Relaxed structures from a DFT study of the etch step (*C)SiH3 + H(g) → *C• + SiH4(g) (H• breaking the last Si-C back bond, from the Si side; once the site has reacted with 2 H2) on 4H-SiC(0001), with one H on each top Si atom

They can include metastable forms, forms that only their symmetry keeps from distorting, and reference structures, such as a clean host or a free molecule. Many lattices were held, and may come from another functional. Learned potentials proposed many of the starting structures, and made any amorphous part.

A slab (48 C, 26 H and 48 Si atoms), relaxed in r2SCAN+rVV10 with the first 36 atoms held:
122
Lattice="10.6518 0 0 -5.3259 9.2248 0 0 0 22.5" pbc="T T F"
H 0 0 6
H 5.326 0 6
H 2.663 1.537 6
H 7.989 1.537 6
H 0 3.075 6
H 5.326 3.075 6
H -2.663 4.612 6
H 2.663 4.612 6
H 0 6.15 6
H 5.326 6.15 6
H -2.663 7.687 6
H 2.663 7.687 6
C 0 0 7.098
C 5.326 0 7.098
C 2.663 1.537 7.098
C 7.989 1.537 7.098
C 0 3.075 7.098
C 5.326 3.075 7.098
C -2.663 4.612 7.098
C 2.663 4.612 7.098
C 0 6.15 7.098
C 5.326 6.15 7.098
C -2.663 7.687 7.098
C 2.663 7.687 7.098
Si 3.551 0 7.729
Si 8.877 0 7.729
Si 0.888 1.537 7.729
Si 6.214 1.537 7.729
Si -1.775 3.075 7.729
Si 3.551 3.075 7.729
Si 0.888 4.612 7.729
Si 6.213 4.612 7.729
Si -1.775 6.15 7.729
Si 3.551 6.15 7.729
Si -4.438 7.687 7.729
Si 0.888 7.687 7.729
C 8.873 0.008 9.618
C 0.89 1.533 9.603
C 6.21 1.54 9.62
C -1.777 3.077 9.62
C 3.553 3.074 9.619
C 0.889 4.612 9.61
C 6.216 4.612 9.624
C -1.777 6.148 9.62
C 3.553 6.151 9.619
C 0.89 7.692 9.603
C 6.21 7.685 9.62
C -1.779 9.217 9.618
Si -0.002 0.003 10.241
Si 2.661 1.533 10.238
Si 0.006 3.066 10.226
Si 2.664 4.613 10.244
Si 0.006 6.159 10.226
Si 2.661 7.692 10.238
Si -0.002 9.222 10.241
Si 7.982 1.546 10.257
Si 5.328 3.077 10.259
Si 7.988 4.612 10.266
Si 5.328 6.148 10.258
Si -2.67 7.679 10.257
C -0.005 0.008 12.12
C 2.658 1.528 12.115
C 0.014 3.058 12.093
C 2.661 4.612 12.128
C 0.014 6.167 12.093
C 2.658 7.698 12.115
C -0.005 9.217 12.12
C 7.975 1.554 12.151
C 5.327 3.079 12.15
C -2.647 4.613 12.173
C 5.327 6.147 12.15
C -2.677 7.671 12.151
Si 4.428 1.525 12.745
Si 1.78 3.066 12.75
Si -0.829 4.613 12.696
Si 1.78 6.16 12.75
Si 4.428 7.7 12.744
Si 7.091 0.006 12.764
Si 9.756 1.545 12.759
Si 7.097 3.094 12.829
Si 4.428 4.613 12.781
Si 7.097 6.131 12.829
Si -0.896 7.681 12.759
Si -3.561 9.219 12.764
C -0.681 4.613 14.539
C 4.391 1.493 14.613
C 1.787 3.055 14.643
C 1.787 6.17 14.643
C 4.391 7.732 14.613
C 7.071 0.013 14.656
C 9.739 1.555 14.654
H -1.739 4.612 14.739
C 4.407 4.613 14.684
C -0.913 7.67 14.653
C -3.581 9.212 14.656
C 7.027 3.068 14.755
C 7.027 6.158 14.755
Si 10.621 0.008 15.26
Si 2.643 1.512 15.258
Si 7.967 1.541 15.303
Si 5.215 3.01 15.294
Si 0.027 3.059 15.255
Si 2.632 4.613 15.271
Si 0.026 6.166 15.255
Si 5.215 6.216 15.294
Si -2.685 7.684 15.303
Si 2.643 7.713 15.258
Si -0.031 9.217 15.26
Si 7.356 4.613 15.795
H 2.661 1.518 16.748
H 0.004 3.097 16.744
H -2.13 4.613 16.712
H 0.004 6.128 16.744
H 2.661 7.707 16.748
H 5.285 0.01 16.75
H 8.007 1.488 16.792
H 5.075 2.867 16.766
H 2.594 4.613 16.76
H 6.256 4.613 16.793
H 5.075 6.358 16.766
H -2.645 7.737 16.792
H 5.285 9.215 16.75

A slab (48 C, 28 H and 48 Si atoms), relaxed in r2SCAN+rVV10 with the first 36 atoms held:
124
Lattice="10.6518 0 0 -5.3259 9.2248 0 0 0 25" pbc="T T F"
H 0 0 6
H 5.326 0 6
H 2.663 1.537 6
H 7.989 1.537 6
H 0 3.075 6
H 5.326 3.075 6
H -2.663 4.612 6
H 2.663 4.612 6
H 0 6.15 6
H 5.326 6.15 6
H -2.663 7.687 6
H 2.663 7.687 6
C 0 0 7.098
C 5.326 0 7.098
C 2.663 1.537 7.098
C 7.989 1.537 7.098
C 0 3.075 7.098
C 5.326 3.075 7.098
C -2.663 4.612 7.098
C 2.663 4.612 7.098
C 0 6.15 7.098
C 5.326 6.15 7.098
C -2.663 7.687 7.098
C 2.663 7.687 7.098
Si 3.551 0 7.729
Si 8.877 0 7.729
Si 0.888 1.537 7.729
Si 6.214 1.537 7.729
Si -1.775 3.075 7.729
Si 3.551 3.075 7.729
Si 0.888 4.612 7.729
Si 6.213 4.612 7.729
Si -1.775 6.15 7.729
Si 3.551 6.15 7.729
Si -4.438 7.687 7.729
Si 0.888 7.687 7.729
C 8.877 0.002 9.607
C 0.886 1.539 9.608
C 6.211 1.537 9.611
C -1.779 3.082 9.624
C 3.549 3.074 9.607
C 0.889 4.615 9.611
C 6.217 4.614 9.627
C -1.779 6.148 9.627
C 3.562 6.151 9.624
C -4.438 7.687 9.625
C 0.889 7.688 9.608
C -1.782 9.215 9.624
Si -0.003 0.005 10.238
Si 2.66 1.537 10.234
Si 7.987 1.537 10.237
Si 0.001 3.076 10.237
Si 5.321 3.075 10.238
Si 2.666 4.613 10.238
Si 0.003 6.154 10.238
Si 2.665 7.69 10.234
Si -0.002 9.223 10.238
Si -2.667 4.619 10.279
Si 5.342 6.151 10.273
Si -2.672 7.674 10.273
C -0.006 0.01 12.115
C 2.657 1.539 12.107
C 7.985 1.533 12.112
C 0.005 3.076 12.112
C 5.315 3.073 12.111
C 2.666 4.615 12.115
C 0.006 6.158 12.112
C 2.664 7.694 12.107
C -0.004 9.224 12.115
C -2.661 4.609 12.198
C 5.35 6.152 12.183
C -2.677 7.668 12.183
Si 7.096 0.001 12.747
Si 4.426 1.534 12.74
Si 1.776 3.08 12.747
Si 1.784 6.158 12.739
Si 1.764 0.014 12.751
Si -0.894 1.548 12.753
Si 7.083 3.051 12.756
Si -0.858 4.616 12.757
Si 4.435 4.61 12.761
Si -0.884 7.689 12.762
Si 4.432 7.704 12.751
Si -3.536 6.124 12.916
C 7.079 0.008 14.635
C 1.744 0.069 14.625
C 4.401 1.529 14.62
C -0.904 1.565 14.648
C 7.007 2.964 14.622
C 1.779 3.098 14.635
C -0.745 4.638 14.624
C 4.426 4.622 14.645
C 1.801 6.178 14.619
C -0.89 7.702 14.647
C 4.394 7.748 14.625
H 7.479 3.877 14.963
H -1.771 4.685 14.965
C -3.615 6.261 14.951
Si -0.018 0.03 15.255
Si 5.314 0.023 15.254
Si 7.975 1.523 15.27
Si 2.647 1.572 15.25
Si 0.019 3.079 15.27
Si 5.263 3.053 15.263
Si 2.649 4.634 15.253
Si 0.051 6.193 15.263
Si 5.192 6.213 15.284
Si 2.64 7.718 15.25
Si -2.652 7.835 15.284
H -0.003 0.004 16.746
H 5.32 0.039 16.743
H 2.653 1.568 16.74
H 5.179 2.986 16.745
H 2.633 4.637 16.742
Si -3.191 5.538 16.718
H 0.158 6.234 16.745
H 2.641 7.71 16.74
H 7.986 1.518 16.76
H 0.019 3.066 16.761
H 4.936 6.194 16.751
H -2.511 8.047 16.752
H 6.863 4.213 16.974
H -1.742 5.429 16.974
H 6.921 6.447 17.743

A slab (48 C, 28 H and 48 Si atoms), relaxed in r2SCAN+rVV10 with the first 36 atoms held:
124
Lattice="10.6518 0 0 -5.3259 9.2248 0 0 0 27.5" pbc="T T F"
H 0 0 6
H 5.326 0 6
H 2.663 1.537 6
H 7.989 1.537 6
H 0 3.075 6
H 5.326 3.075 6
H -2.663 4.612 6
H 2.663 4.612 6
H 0 6.15 6
H 5.326 6.15 6
H -2.663 7.687 6
H 2.663 7.687 6
C 0 0 7.098
C 5.326 0 7.098
C 2.663 1.537 7.098
C 7.989 1.537 7.098
C 0 3.075 7.098
C 5.326 3.075 7.098
C -2.663 4.612 7.098
C 2.663 4.612 7.098
C 0 6.15 7.098
C 5.326 6.15 7.098
C -2.663 7.687 7.098
C 2.663 7.687 7.098
Si 3.551 0 7.729
Si 8.877 0 7.729
Si 0.888 1.537 7.729
Si 6.214 1.537 7.729
Si -1.775 3.075 7.729
Si 3.551 3.075 7.729
Si 0.888 4.612 7.729
Si 6.213 4.612 7.729
Si -1.775 6.15 7.729
Si 3.551 6.15 7.729
Si -4.438 7.687 7.729
Si 0.888 7.687 7.729
C 8.87 0.01 9.622
C 0.889 1.537 9.606
C 6.214 1.538 9.623
C 3.562 3.074 9.622
C 8.873 3.077 9.626
C 0.889 4.61 9.609
C 6.217 4.611 9.625
C -1.779 6.143 9.622
C 3.549 6.15 9.606
C 0.886 7.687 9.606
C 6.211 7.688 9.609
C -1.775 9.223 9.606
Si -0.002 0.002 10.235
Si 2.665 1.535 10.232
Si 0.003 3.072 10.236
Si 2.666 4.612 10.236
Si 0.001 6.149 10.234
Si 5.322 6.15 10.236
Si -2.664 7.688 10.234
Si 2.66 7.688 10.232
Si -0.003 9.22 10.235
Si 7.98 1.551 10.27
Si 5.342 3.074 10.27
Si 7.985 4.607 10.276
C 10.649 0.002 12.111
C 2.665 1.532 12.104
C 0.007 3.067 12.108
C 2.666 4.61 12.111
C 0.006 6.15 12.108
C 5.316 6.152 12.108
C -2.666 7.692 12.108
C 2.657 7.686 12.104
C -0.006 9.215 12.111
C 7.975 1.558 12.18
C 5.35 3.073 12.181
C -2.661 4.617 12.195
Si 1.771 -0.001 12.742
Si 4.432 1.521 12.747
Si 1.785 3.067 12.736
Si 1.777 6.146 12.743
Si -0.894 7.677 12.748
Si 4.427 7.692 12.736
Si 1.764 9.212 12.747
Si -0.883 1.536 12.756
Si -0.857 4.61 12.752
Si 4.435 4.616 12.757
Si 7.083 6.175 12.753
Si 7.117 3.102 12.912
C 4.395 1.477 14.62
C 9.763 1.524 14.639
C 1.802 3.048 14.616
C -0.744 4.587 14.618
C 4.427 4.604 14.64
C 1.779 6.128 14.63
C 7.007 6.263 14.619
C -0.904 7.66 14.642
C 4.401 7.697 14.616
C -3.572 9.218 14.63
C 1.745 9.157 14.62
C 7.037 2.965 14.943
H -1.771 4.537 14.956
H 7.481 5.35 14.959
Si 2.641 1.508 15.245
Si 2.65 4.593 15.248
Si 2.648 7.654 15.245
Si -0.017 9.195 15.249
Si 5.315 9.204 15.248
Si 8.001 1.391 15.277
Si 0.052 3.032 15.257
Si 5.192 3.012 15.278
Si 0.019 6.146 15.265
Si 5.262 6.174 15.259
Si -2.676 7.704 15.265
H 8.145 1.181 16.744
H 2.643 1.514 16.735
H 0.153 2.99 16.739
H 4.937 3.028 16.744
Si 7.453 3.692 16.71
H 2.633 4.59 16.737
H 5.174 6.243 16.741
H 2.653 7.659 16.735
H -0.002 9.22 16.74
H 5.321 9.19 16.737
H 0.018 6.159 16.755
H -2.665 7.711 16.755
H -1.751 3.825 16.965
H 6.833 5.006 16.965
H 6.929 2.773 17.735

A slab (48 C, 29 H and 48 Si atoms, net moment 1 μB), relaxed in r2SCAN+rVV10 with the first 36 atoms held:
125
Lattice="10.6518 0 0 -5.3259 9.2248 0 0 0 27.5" pbc="T T F"
H 0 0 6
H 5.326 0 6
H 2.663 1.537 6
H 7.989 1.537 6
H 0 3.075 6
H 5.326 3.075 6
H -2.663 4.612 6
H 2.663 4.612 6
H 0 6.15 6
H 5.326 6.15 6
H -2.663 7.687 6
H 2.663 7.687 6
C 0 0 7.098
C 5.326 0 7.098
C 2.663 1.537 7.098
C 7.989 1.537 7.098
C 0 3.075 7.098
C 5.326 3.075 7.098
C -2.663 4.612 7.098
C 2.663 4.612 7.098
C 0 6.15 7.098
C 5.326 6.15 7.098
C -2.663 7.687 7.098
C 2.663 7.687 7.098
Si 3.551 0 7.729
Si 8.877 0 7.729
Si 0.888 1.537 7.729
Si 6.214 1.537 7.729
Si -1.775 3.075 7.729
Si 3.551 3.075 7.729
Si 0.888 4.612 7.729
Si 6.213 4.612 7.729
Si -1.775 6.15 7.729
Si 3.551 6.15 7.729
Si -4.438 7.687 7.729
Si 0.888 7.687 7.729
C 8.87 0.01 9.623
C 0.889 1.536 9.606
C 6.214 1.538 9.623
C 3.562 3.074 9.623
C 8.873 3.077 9.626
C 0.889 4.61 9.61
C 6.217 4.61 9.626
C -1.779 6.143 9.622
C 3.549 6.15 9.606
C 0.886 7.686 9.606
C 6.211 7.687 9.61
C -1.775 9.223 9.606
Si -0.002 0.002 10.236
Si 2.665 1.535 10.232
Si 0.003 3.071 10.236
Si 2.665 4.612 10.236
Si 0.001 6.149 10.235
Si 5.321 6.15 10.236
Si -2.664 7.688 10.235
Si 2.66 7.688 10.232
Si -0.003 9.22 10.236
Si 7.98 1.55 10.27
Si 5.341 3.074 10.271
Si 7.985 4.606 10.276
C 10.648 0.001 12.111
C 2.664 1.532 12.105
C 0.007 3.067 12.108
C 2.665 4.61 12.112
C 0.005 6.15 12.108
C 5.315 6.152 12.108
C -2.666 7.692 12.108
C 2.657 7.686 12.104
C -0.006 9.215 12.112
C 7.975 1.557 12.18
C 5.349 3.073 12.18
C -2.661 4.616 12.195
Si 4.432 1.521 12.748
Si 1.784 3.067 12.737
Si 1.776 6.146 12.743
Si -0.894 7.677 12.75
Si 4.426 7.691 12.736
Si -3.555 9.223 12.743
Si 1.764 9.211 12.748
Si -0.884 1.536 12.756
Si -0.858 4.61 12.752
Si 4.435 4.615 12.758
Si 7.083 6.175 12.753
Si 7.116 3.1 12.912
C 4.394 1.477 14.621
C 9.762 1.523 14.639
C 1.801 3.047 14.618
C -0.744 4.588 14.618
C 4.427 4.604 14.641
C 1.779 6.128 14.63
C 7.007 6.262 14.62
C -0.904 7.66 14.643
C 4.401 7.697 14.616
C -3.572 9.217 14.631
C 1.744 9.156 14.62
C 7.037 2.963 14.939
H -1.771 4.542 14.957
H 7.48 5.35 14.959
Si 2.64 1.507 15.247
Si 2.65 4.593 15.249
Si 2.647 7.653 15.246
Si 5.315 9.204 15.248
Si 8 1.391 15.277
Si 0.049 3.032 15.258
Si 5.193 3.011 15.278
Si 0.02 6.146 15.267
Si 5.263 6.173 15.259
Si -2.676 7.702 15.267
Si -0.018 9.195 15.25
H 8.142 1.181 16.743
H 2.642 1.512 16.736
H 0.146 2.991 16.741
H 4.945 3.026 16.746
Si 7.456 3.697 16.71
H 2.634 4.591 16.739
H 5.173 6.244 16.741
H 2.652 7.657 16.736
H -0.003 9.22 16.741
H 5.32 9.19 16.738
H 0.021 6.158 16.758
H -2.666 7.708 16.758
H 6.809 5.002 16.95
H -1.746 3.84 16.955
H 6.946 2.782 17.745
H -2.385 5.051 18.781

A slab (48 C, 29 H and 48 Si atoms, net moment 1 μB), relaxed in r2SCAN+rVV10 with the first 36 atoms held:
125
Lattice="10.6518 0 0 -5.3259 9.2248 0 0 0 27.5" pbc="T T F"
H 0 0 6
H 5.326 0 6
H 2.663 1.537 6
H 7.989 1.537 6
H 0 3.075 6
H 5.326 3.075 6
H -2.663 4.612 6
H 2.663 4.612 6
H 0 6.15 6
H 5.326 6.15 6
H -2.663 7.687 6
H 2.663 7.687 6
C 0 0 7.098
C 5.326 0 7.098
C 2.663 1.537 7.098
C 7.989 1.537 7.098
C 0 3.075 7.098
C 5.326 3.075 7.098
C -2.663 4.612 7.098
C 2.663 4.612 7.098
C 0 6.15 7.098
C 5.326 6.15 7.098
C -2.663 7.687 7.098
C 2.663 7.687 7.098
Si 3.551 0 7.729
Si 8.877 0 7.729
Si 0.888 1.537 7.729
Si 6.214 1.537 7.729
Si -1.775 3.075 7.729
Si 3.551 3.075 7.729
Si 0.888 4.612 7.729
Si 6.213 4.612 7.729
Si -1.775 6.15 7.729
Si 3.551 6.15 7.729
Si -4.438 7.687 7.729
Si 0.888 7.687 7.729
C 8.87 0.01 9.623
C 0.889 1.536 9.606
C 6.214 1.538 9.623
C 3.563 3.074 9.623
C 8.873 3.077 9.626
C 0.889 4.61 9.61
C 6.217 4.61 9.626
C -1.779 6.143 9.622
C 3.549 6.151 9.606
C 0.886 7.686 9.606
C 6.211 7.687 9.61
C -1.775 9.223 9.606
Si -0.002 0.002 10.236
Si 2.665 1.535 10.232
Si 0.003 3.071 10.236
Si 2.666 4.612 10.236
Si 0.001 6.149 10.234
Si 5.321 6.15 10.236
Si -2.664 7.688 10.235
Si 2.66 7.688 10.232
Si -0.003 9.22 10.236
Si 7.98 1.551 10.271
Si 5.342 3.074 10.271
Si 7.985 4.606 10.276
C 10.649 0.001 12.112
C 2.665 1.532 12.105
C 0.007 3.067 12.108
C 2.666 4.61 12.112
C 0.006 6.15 12.108
C 5.315 6.152 12.108
C -2.666 7.692 12.108
C 2.657 7.686 12.104
C -0.006 9.215 12.112
C 7.975 1.557 12.181
C 5.35 3.073 12.182
C -2.66 4.617 12.195
Si 4.432 1.521 12.748
Si 1.784 3.066 12.737
Si 1.776 6.145 12.743
Si -0.894 7.676 12.749
Si 4.426 7.691 12.737
Si -3.555 9.223 12.743
Si 1.764 9.211 12.748
Si -0.883 1.536 12.757
Si -0.856 4.61 12.752
Si 4.435 4.615 12.758
Si 7.083 6.175 12.752
Si 7.117 3.102 12.912
C 4.394 1.476 14.621
C 9.763 1.522 14.64
C 1.801 3.047 14.618
C -0.744 4.587 14.618
C 4.426 4.604 14.641
C 1.779 6.127 14.631
C 7.007 6.261 14.619
C -0.904 7.659 14.642
C 4.401 7.696 14.617
C -3.572 9.216 14.631
C 1.744 9.156 14.621
C 7.036 2.962 14.94
H -1.772 4.538 14.953
H 7.479 5.347 14.955
Si 2.64 1.506 15.247
Si 2.649 4.592 15.25
Si 2.647 7.652 15.247
Si 5.315 9.203 15.249
Si 8.001 1.389 15.279
Si 0.051 3.032 15.258
Si 5.192 3.011 15.279
Si 0.019 6.146 15.266
Si 5.263 6.173 15.259
Si -2.676 7.701 15.267
Si -0.018 9.194 15.251
H 8.143 1.179 16.746
H 2.643 1.512 16.736
H 0.148 2.991 16.741
H 4.942 3.028 16.747
Si 7.456 3.695 16.713
H 2.634 4.591 16.739
H 5.176 6.24 16.741
H 2.651 7.657 16.736
H -0.003 9.22 16.741
H 5.321 9.189 16.738
H 0.018 6.159 16.757
H -2.664 7.707 16.757
H -1.743 3.828 16.948
H 6.823 5.007 16.949
H 6.937 2.777 17.74
H -2.405 4.971 18.772

A slab (48 C, 29 H and 48 Si atoms, net moment 1 μB), relaxed in r2SCAN+rVV10 with the first 36 atoms held:
125
Lattice="10.6518 0 0 -5.3259 9.2248 0 0 0 27.5" pbc="T T F"
H 0 0 6
H 5.326 0 6
H 2.663 1.537 6
H 7.989 1.537 6
H 0 3.075 6
H 5.326 3.075 6
H -2.663 4.612 6
H 2.663 4.612 6
H 0 6.15 6
H 5.326 6.15 6
H -2.663 7.687 6
H 2.663 7.687 6
C 0 0 7.098
C 5.326 0 7.098
C 2.663 1.537 7.098
C 7.989 1.537 7.098
C 0 3.075 7.098
C 5.326 3.075 7.098
C -2.663 4.612 7.098
C 2.663 4.612 7.098
C 0 6.15 7.098
C 5.326 6.15 7.098
C -2.663 7.687 7.098
C 2.663 7.687 7.098
Si 3.551 0 7.729
Si 8.877 0 7.729
Si 0.888 1.537 7.729
Si 6.214 1.537 7.729
Si -1.775 3.075 7.729
Si 3.551 3.075 7.729
Si 0.888 4.612 7.729
Si 6.213 4.612 7.729
Si -1.775 6.15 7.729
Si 3.551 6.15 7.729
Si -4.438 7.687 7.729
Si 0.888 7.687 7.729
C 3.551 -0.001 9.615
C 0.888 1.537 9.614
C 6.214 1.538 9.615
C -1.775 3.076 9.618
C 3.549 3.075 9.613
C 0.888 4.613 9.614
C 6.215 4.613 9.618
C -1.776 6.148 9.619
C 3.55 6.15 9.614
C -4.438 7.688 9.614
C 0.887 7.688 9.615
C 3.552 9.223 9.613
Si 0.001 0 10.243
Si 5.326 0 10.245
Si 2.664 1.537 10.242
Si 7.991 1.535 10.24
Si 0.002 3.074 10.242
Si 5.323 3.076 10.24
Si 2.663 4.613 10.243
Si 0 6.15 10.245
Si 5.324 6.151 10.242
Si -2.663 7.687 10.245
Si 2.662 7.688 10.242
Si -2.663 4.612 10.255
C 0.001 0.001 12.125
C 5.326 0.001 12.129
C 2.665 1.536 12.124
C 7.995 1.534 12.117
C 0.005 3.074 12.121
C 5.32 3.078 12.117
C 2.663 4.614 12.125
C 0 6.149 12.126
C 5.322 6.154 12.121
C -2.664 7.687 12.126
C 2.66 7.689 12.123
C -2.662 4.614 12.157
Si 1.777 0 12.759
Si 7.103 0.003 12.76
Si -0.884 1.54 12.757
Si 4.44 1.541 12.761
Si 1.78 3.073 12.757
Si 7.096 3.066 12.753
Si -0.879 4.608 12.768
Si 4.439 4.617 12.757
Si 1.774 6.152 12.758
Si 7.093 6.155 12.768
Si -0.888 7.686 12.763
Si 4.434 7.692 12.756
C 6.999 2.897 14.598
C 1.799 3.068 14.648
C -0.782 4.597 14.648
C 7.034 6.232 14.649
C 4.42 7.706 14.646
C 1.778 0.003 14.652
C -0.874 1.542 14.65
C 4.434 1.536 14.657
C 4.435 4.626 14.65
C 1.778 6.154 14.65
C -0.887 7.689 14.656
C 1.775 9.22 14.655
H -1.789 4.515 15.061
H 7.464 5.319 15.063
Si 0.002 0.002 15.265
Si 5.329 0.005 15.272
Si 2.666 1.537 15.272
Si 8.014 1.525 15.29
Si 0.042 3.056 15.276
Si 5.304 3.092 15.29
Si 2.663 4.615 15.265
Si 0.013 6.162 15.282
Si 5.286 6.178 15.275
Si -2.659 7.702 15.282
Si 2.66 7.69 15.27
H -0.001 0 16.756
H 5.328 0.002 16.762
H 2.66 1.537 16.763
H 8.021 1.517 16.778
H 0.039 3.042 16.767
H 5.3 3.099 16.78
H 2.663 4.614 16.756
H 0.017 6.177 16.771
H 5.272 6.17 16.765
H -2.648 7.707 16.773
H 2.664 7.685 16.76
H 7.984 4.53 17.168
Si 7.993 4.591 18.652
H 6.716 5.179 19.113
H -1.522 5.43 19.094
H 8.142 3.218 19.184

A slab (48 C, 29 H and 48 Si atoms, net moment 1 μB), relaxed in r2SCAN+rVV10 with the first 36 atoms held:
125
Lattice="10.6518 0 0 -5.3259 9.2248 0 0 0 27.5" pbc="T T F"
H 0 0 6
H 5.326 0 6
H 2.663 1.537 6
H 7.989 1.537 6
H 0 3.075 6
H 5.326 3.075 6
H -2.663 4.612 6
H 2.663 4.612 6
H 0 6.15 6
H 5.326 6.15 6
H -2.663 7.687 6
H 2.663 7.687 6
C 0 0 7.098
C 5.326 0 7.098
C 2.663 1.537 7.098
C 7.989 1.537 7.098
C 0 3.075 7.098
C 5.326 3.075 7.098
C -2.663 4.612 7.098
C 2.663 4.612 7.098
C 0 6.15 7.098
C 5.326 6.15 7.098
C -2.663 7.687 7.098
C 2.663 7.687 7.098
Si 3.551 0 7.729
Si 8.877 0 7.729
Si 0.888 1.537 7.729
Si 6.214 1.537 7.729
Si -1.775 3.075 7.729
Si 3.551 3.075 7.729
Si 0.888 4.612 7.729
Si 6.213 4.612 7.729
Si -1.775 6.15 7.729
Si 3.551 6.15 7.729
Si -4.438 7.687 7.729
Si 0.888 7.687 7.729
C 3.551 -0.001 9.615
C 0.888 1.537 9.614
C 6.214 1.538 9.615
C -1.775 3.076 9.618
C 3.549 3.075 9.613
C 0.888 4.613 9.615
C 6.215 4.613 9.618
C -1.776 6.148 9.619
C 3.55 6.15 9.614
C -4.438 7.687 9.614
C 0.887 7.687 9.615
C 3.551 9.223 9.613
Si 0.001 0 10.243
Si 5.326 0 10.245
Si 2.664 1.537 10.242
Si 7.991 1.535 10.24
Si 0.002 3.074 10.243
Si 5.323 3.076 10.24
Si 2.662 4.613 10.243
Si 0 6.15 10.245
Si 5.324 6.151 10.243
Si -2.663 7.687 10.245
Si 2.662 7.687 10.242
Si -2.663 4.612 10.255
C 0.001 0.001 12.125
C 5.327 0.001 12.13
C 2.665 1.536 12.123
C 7.994 1.534 12.118
C 0.005 3.074 12.122
C 5.32 3.078 12.118
C 2.663 4.614 12.126
C 0 6.149 12.127
C 5.322 6.154 12.121
C -2.664 7.687 12.126
C 2.66 7.689 12.124
C -2.663 4.613 12.158
Si 1.777 0 12.758
Si 7.103 0.003 12.761
Si -0.884 1.54 12.757
Si 4.44 1.54 12.76
Si 1.781 3.073 12.756
Si 7.096 3.066 12.754
Si -0.88 4.607 12.769
Si 4.439 4.617 12.758
Si 1.774 6.152 12.759
Si 7.093 6.155 12.769
Si -0.888 7.686 12.764
Si 4.434 7.691 12.757
C 6.998 2.898 14.599
C 1.8 3.068 14.647
C -0.783 4.594 14.65
C 7.034 6.233 14.648
C 4.42 7.704 14.648
C 1.777 0.004 14.651
C -0.875 1.54 14.651
C 4.434 1.535 14.656
C 4.434 4.625 14.651
C 1.777 6.154 14.652
C -0.887 7.688 14.657
C 1.776 9.221 14.658
H -1.789 4.511 15.064
H 7.467 5.32 15.059
Si 0.002 0 15.265
Si 5.329 0.005 15.272
Si 2.666 1.536 15.271
Si 8.015 1.527 15.291
Si 0.044 3.053 15.275
Si 5.302 3.09 15.29
Si 2.662 4.615 15.266
Si 0.011 6.161 15.282
Si 5.288 6.176 15.276
Si -2.66 7.704 15.281
Si 2.66 7.69 15.272
H 5.329 0.006 16.763
H 2.66 1.537 16.761
H 8.022 1.526 16.781
H 0.043 3.037 16.765
H 5.292 3.092 16.779
H 2.658 4.613 16.757
H 0.011 6.174 16.774
H 5.277 6.168 16.767
H -2.647 7.716 16.771
H 2.665 7.684 16.763
H -5.323 9.22 16.756
H 7.889 4.623 17.149
Si -2.668 4.647 18.63
H -1.357 4.092 19.035
H -2.8 6.045 19.098
H 6.89 3.819 19.187

A slab (48 C, 29 H and 48 Si atoms, net moment 1 μB), relaxed in r2SCAN+rVV10 with the first 36 atoms held:
125
Lattice="10.6518 0 0 -5.3259 9.2248 0 0 0 27.5" pbc="T T F"
H 0 0 6
H 5.326 0 6
H 2.663 1.537 6
H 7.989 1.537 6
H 0 3.075 6
H 5.326 3.075 6
H -2.663 4.612 6
H 2.663 4.612 6
H 0 6.15 6
H 5.326 6.15 6
H -2.663 7.687 6
H 2.663 7.687 6
C 0 0 7.098
C 5.326 0 7.098
C 2.663 1.537 7.098
C 7.989 1.537 7.098
C 0 3.075 7.098
C 5.326 3.075 7.098
C -2.663 4.612 7.098
C 2.663 4.612 7.098
C 0 6.15 7.098
C 5.326 6.15 7.098
C -2.663 7.687 7.098
C 2.663 7.687 7.098
Si 3.551 0 7.729
Si 8.877 0 7.729
Si 0.888 1.537 7.729
Si 6.214 1.537 7.729
Si -1.775 3.075 7.729
Si 3.551 3.075 7.729
Si 0.888 4.612 7.729
Si 6.213 4.612 7.729
Si -1.775 6.15 7.729
Si 3.551 6.15 7.729
Si -4.438 7.687 7.729
Si 0.888 7.687 7.729
C 8.87 0.01 9.623
C 0.889 1.536 9.606
C 6.214 1.538 9.623
C 3.562 3.074 9.623
C 8.873 3.077 9.626
C 0.889 4.61 9.61
C 6.217 4.611 9.626
C -1.779 6.143 9.622
C 3.549 6.151 9.606
C 0.886 7.686 9.606
C 6.211 7.687 9.61
C -1.775 9.223 9.606
Si -0.002 0.002 10.236
Si 2.665 1.535 10.232
Si 0.003 3.071 10.236
Si 2.666 4.612 10.236
Si 0.001 6.149 10.235
Si 5.321 6.15 10.236
Si -2.664 7.688 10.235
Si 2.66 7.688 10.232
Si -0.003 9.22 10.236
Si 7.98 1.55 10.271
Si 5.342 3.074 10.271
Si 7.985 4.606 10.276
C 10.649 0.001 12.112
C 2.665 1.531 12.105
C 0.007 3.067 12.108
C 2.666 4.61 12.112
C 0.006 6.149 12.108
C 5.315 6.152 12.108
C -2.666 7.692 12.108
C 2.657 7.686 12.105
C -0.006 9.215 12.112
C 7.975 1.557 12.181
C 5.35 3.073 12.181
C -2.661 4.616 12.195
Si 4.432 1.521 12.748
Si 1.785 3.067 12.737
Si 1.776 6.145 12.743
Si -0.894 7.677 12.749
Si 4.427 7.691 12.737
Si -3.555 9.224 12.743
Si 1.764 9.211 12.748
Si -0.884 1.536 12.757
Si -0.857 4.609 12.752
Si 4.435 4.615 12.758
Si 7.083 6.175 12.752
Si 7.116 3.101 12.912
C 4.394 1.476 14.622
C 9.763 1.523 14.64
C 1.802 3.047 14.617
C -0.744 4.586 14.618
C 4.427 4.604 14.641
C 1.779 6.128 14.631
C 7.007 6.262 14.619
C -0.904 7.659 14.642
C 4.401 7.696 14.617
C -3.572 9.217 14.631
C 1.745 9.156 14.622
C 7.037 2.964 14.941
H -1.771 4.538 14.956
H 7.48 5.349 14.957
Si 2.641 1.507 15.247
Si 2.65 4.592 15.249
Si 2.648 7.653 15.247
Si 5.315 9.203 15.249
Si 8.001 1.391 15.279
Si 0.051 3.032 15.258
Si 5.193 3.012 15.279
Si 0.019 6.146 15.265
Si 5.263 6.173 15.259
Si -2.676 7.702 15.266
Si -0.017 9.194 15.251
H 8.143 1.181 16.746
H 2.642 1.513 16.737
H 0.152 2.992 16.741
H 4.94 3.029 16.746
Si 7.457 3.694 16.712
H 2.634 4.59 16.739
H 5.177 6.241 16.741
H 2.653 7.656 16.736
H -0.003 9.218 16.742
H 5.321 9.189 16.738
H 0.017 6.157 16.756
H -2.665 7.706 16.756
H -1.744 3.816 16.953
H 6.835 5.01 16.953
H 6.933 2.782 17.743
H -2.365 5.086 18.845
